Relaxed point defects in As2SbI9 (P3)

Each is one defect in a periodic cell, named by the atoms that it adds and removes. Nearby atoms may have rearranged, and its site needn't be the most stable one. Unless it was free, the lattice is the bulk crystal's, which may come from another functional.

Ge in place of one As atom (As7GeI36Sb4, charge -1), loosely relaxed in r2SCAN+rVV10:
48
Lattice="6.2791 -10.8757 0 -6.2791 -10.8757 0 0 0 -13.832" pbc="T T T"
I -2.132 -13.251 -12.156
I -0.062 -9.683 -12.166
I -0.041 -17.11 -12.125
I 2.259 -13.252 -12.103
I -4.234 -9.726 -12.085
I 4.142 -9.609 -12.078
I 2.279 -6.063 -12.138
I -2.131 -5.874 -12.119
I -0.045 -2.441 -12.044
Ge -2.131 -10.863 -10.665
As 4.204 -7.311 -10.712
As -2.047 -3.584 -10.626
Sb -0.036 -14.468 -10.179
Sb -0.029 -7.307 -10.164
As -6.233 -10.885 -10.061
I -0.033 -19.459 -8.659
I 2.152 -15.692 -8.664
I 4.247 -12.072 -8.704
I -0.012 -4.79 -8.655
I -2.06 -15.781 -8.615
I -4.325 -12.028 -8.612
I 2.116 -8.464 -8.614
I -2.097 -8.438 -8.552
I -0.006 -12.132 -8.546
I -0.046 -17.077 -5.191
I 2.257 -13.259 -5.197
I -2.215 -13.16 -5.203
I -0.122 -9.791 -5.204
I 2.261 -6.083 -5.201
I -2.115 -5.861 -5.221
I -4.138 -9.693 -5.144
I 4.19 -9.61 -5.141
I -0.056 -2.427 -5.147
As -2.047 -3.577 -3.759
As -2.148 -10.862 -3.748
As 4.21 -7.307 -3.74
Sb -0.009 -14.502 -3.248
Sb -0.01 -7.254 -3.238
As 6.272 -10.882 -3.133
I -4.262 -12.009 -1.752
I -0.054 -19.453 -1.742
I -2.052 -15.797 -1.714
I 2.135 -15.638 -1.712
I -0.087 -12.081 -1.711
I 4.299 -12.067 -1.746
I -2.115 -8.5 -1.72
I 2.134 -8.443 -1.727
I -0.025 -4.813 -1.714

Ge in place of one As atom (As7GeI36Sb4, charge +1), loosely relaxed in r2SCAN+rVV10:
48
Lattice="6.2791 -10.8757 0 -6.2791 -10.8757 0 0 0 -13.832" pbc="T T T"
I -0.201 -9.787 -12.157
I -2.082 -5.804 -12.153
I -0.008 -17.091 -12.087
I -2.198 -13.19 -12.115
I 2.243 -13.236 -12.092
I 2.316 -6.182 -12.15
I -4.261 -9.798 -12.015
I 4.319 -9.683 -12.006
I -0.077 -2.283 -12.046
As 4.213 -14.442 -10.653
As -2.142 -10.907 -10.654
As -2.04 -18.179 -10.635
Sb -0.001 -14.523 -10.198
Sb -0.002 -7.256 -10.142
Ge -0.002 -0.013 -9.99
I 2.188 -15.6 -8.652
I -4.274 -12.027 -8.66
I 4.274 -12.03 -8.665
I -2.114 -8.491 -8.656
I 2.135 -8.47 -8.651
I 0.004 -4.798 -8.663
I 0.004 -19.472 -8.648
I -2.027 -15.845 -8.63
I -0.136 -12.082 -8.648
I -0.05 -17.087 -5.215
I 2.255 -13.265 -5.204
I -2.205 -13.159 -5.21
I -0.127 -9.759 -5.201
I 2.247 -6.092 -5.192
I -2.104 -5.875 -5.204
I -4.143 -9.688 -5.146
I 4.185 -9.613 -5.143
I -0.044 -2.427 -5.145
As -2.16 -10.86 -3.761
As 4.21 -7.321 -3.751
As -2.036 -3.57 -3.753
Sb -0.011 -14.513 -3.252
Sb -0.005 -7.251 -3.227
As 6.27 -10.879 -3.144
I -0.039 -19.441 -1.76
I 4.286 -12.062 -1.77
I -4.259 -12.006 -1.773
I -2.068 -15.773 -1.715
I 2.135 -15.622 -1.714
I -0.078 -12.093 -1.732
I -2.118 -8.491 -1.713
I 2.141 -8.469 -1.724
I -0.013 -4.795 -1.714

Ge in place of one As atom (As7GeI36Sb4, atomic moments summing to 0.7 μB), relaxed in r2SCAN+rVV10:
48
Lattice="6.2791 -10.8757 0 -6.2791 -10.8757 0 0 0 -13.832" pbc="T T T"
I -0.031 -17.109 -12.095
I -2.212 -13.165 -12.116
I 2.266 -13.237 -12.109
I -0.124 -9.786 -12.125
I -4.162 -9.72 -12.06
I 4.222 -9.638 -12.055
I 2.272 -6.106 -12.127
I -2.122 -5.87 -12.129
I -0.052 -2.401 -12.074
As -2.161 -10.87 -10.666
As 4.218 -7.336 -10.657
As -2.034 -3.561 -10.675
Sb -0.001 -14.516 -10.155
Sb -0.005 -7.254 -10.163
Ge -0.001 -0.006 -10.005
I -0.034 -19.411 -8.668
I 4.256 -12.093 -8.687
I -4.214 -12.023 -8.676
I -2.054 -15.797 -8.623
I 2.15 -15.642 -8.625
I -0.087 -12.085 -8.626
I -2.11 -8.494 -8.639
I 2.13 -8.464 -8.642
I -0.009 -4.806 -8.645
I -0.049 -17.086 -5.2
I -2.198 -13.156 -5.214
I 2.261 -13.248 -5.192
I -0.121 -9.78 -5.206
I 2.259 -6.088 -5.202
I -2.122 -5.867 -5.214
I -4.135 -9.69 -5.141
I 4.191 -9.611 -5.143
I -0.049 -2.432 -5.146
As -2.145 -10.863 -3.756
As -2.044 -3.578 -3.753
As 4.209 -7.312 -3.749
Sb -0.008 -14.509 -3.256
Sb -0.009 -7.255 -3.235
As 6.273 -10.882 -3.14
I 4.295 -12.064 -1.757
I -4.261 -12.013 -1.762
I -0.035 -19.45 -1.747
I -2.06 -15.781 -1.71
I 2.136 -15.637 -1.712
I -0.083 -12.091 -1.711
I -2.107 -8.503 -1.708
I 2.129 -8.455 -1.718
I -0.024 -4.809 -1.712
